Relaxed structures: I-42d CuGaSe2(110) on Pnma MoO3(100)

2 cells of CuGaSe2(110) on 6 of MoO3(100), with [1-10] along [001]; the film is strained by +0.2% and −1.4% in the plane and +0.4% along its normal. The learned potential PET-MAD placed the film on the substrate, for up to three pairs of terminations. DFT then relaxed up to 6 Å on each side of the interface, with the rest of the substrate held and the rest of the film rigid, and the same atoms of each slab alone.

The strained slab of I-42d CuGaSe2(110) alone (24 Cu, 24 Ga and 48 Se atoms), relaxed in r2SCAN+rVV10:
96
Lattice="0 7.8029 0 -11.0606 0 0 0 0 35.84" pbc="T T F"
Se -5.5 1.862 6.637
Se -11.029 5.763 6.636
Se -10.992 1.824 6.983
Se -5.462 5.726 6.982
Ga -6.473 0.005 7.579
Cu -6.525 3.693 7.593
Ga -0.943 3.906 7.578
Cu -0.993 7.593 7.594
Cu -4.46 1.78 8.775
Cu -9.991 5.684 8.776
Ga -9.667 1.784 8.987
Se -2.833 3.655 9.017
Se -8.376 3.834 9.014
Ga -4.137 5.685 8.986
Se -8.363 7.557 9.018
Se -2.845 7.734 9.013
Se -5.569 1.815 10.939
Se -0.039 5.716 10.94
Se 0 1.837 10.992
Ga -6.96 3.798 10.976
Cu -1.422 3.757 10.96
Se -5.53 5.739 10.992
Cu -6.952 7.659 10.96
Ga -1.43 7.699 10.976
Se -2.787 3.784 12.943
Se -8.317 7.685 12.943
Cu -9.724 1.815 12.957
Ga -4.185 1.817 12.956
Se -8.321 3.749 12.969
Ga -9.715 5.719 12.956
Cu -4.194 5.716 12.957
Se -2.791 7.65 12.969
Se -0.025 1.797 14.927
Cu -6.96 3.768 14.939
Ga -1.418 3.768 14.943
Se -5.555 5.699 14.927
Ga -6.948 7.669 14.943
Cu -1.43 7.669 14.939
Se -5.553 1.834 14.956
Se -0.022 5.735 14.956
Ga -9.715 1.817 16.927
Cu -4.194 1.815 16.928
Se -2.791 3.749 16.94
Se -8.317 3.784 16.914
Cu -9.724 5.716 16.928
Ga -4.185 5.719 16.927
Se -8.321 7.65 16.94
Se -2.787 7.685 16.914
Se -5.555 1.797 18.899
Se -0.022 1.834 18.927
Ga -6.948 3.768 18.914
Cu -1.43 3.768 18.91
Se -5.553 5.735 18.927
Se -0.025 5.699 18.899
Cu -6.96 7.669 18.91
Ga -1.418 7.669 18.914
Cu -9.724 1.815 20.9
Ga -4.185 1.817 20.898
Se -8.321 3.749 20.912
Se -2.787 3.784 20.886
Ga -9.715 5.719 20.898
Cu -4.194 5.716 20.9
Se -8.317 7.685 20.886
Se -2.791 7.65 20.912
Se -5.553 1.834 22.899
Se -0.025 1.797 22.87
Cu -6.96 3.768 22.881
Ga -1.418 3.768 22.885
Se -5.555 5.699 22.87
Se -0.022 5.735 22.899
Ga -6.948 7.669 22.885
Cu -1.43 7.669 22.881
Se -8.298 3.781 24.849
Se -2.768 7.683 24.849
Ga -9.731 1.844 24.869
Cu -4.189 1.808 24.879
Se -2.805 3.767 24.895
Cu -9.72 5.709 24.879
Ga -4.201 5.746 24.869
Se -8.336 7.668 24.895
Se -5.591 1.711 26.83
Se -0.082 1.879 26.824
Ga -6.893 3.734 26.845
Se -0.06 5.613 26.83
Se -5.612 5.781 26.824
Ga -1.363 7.636 26.845
Cu -1.706 3.741 27.052
Cu -7.237 7.642 27.052
Cu -9.289 1.74 28.237
Cu -3.759 5.641 28.237
Ga -3.698 1.95 28.269
Ga -9.228 5.852 28.269
Se -8.206 3.774 28.848
Se -2.676 7.675 28.848
Se -2.727 3.807 29.207
Se -8.257 7.709 29.207
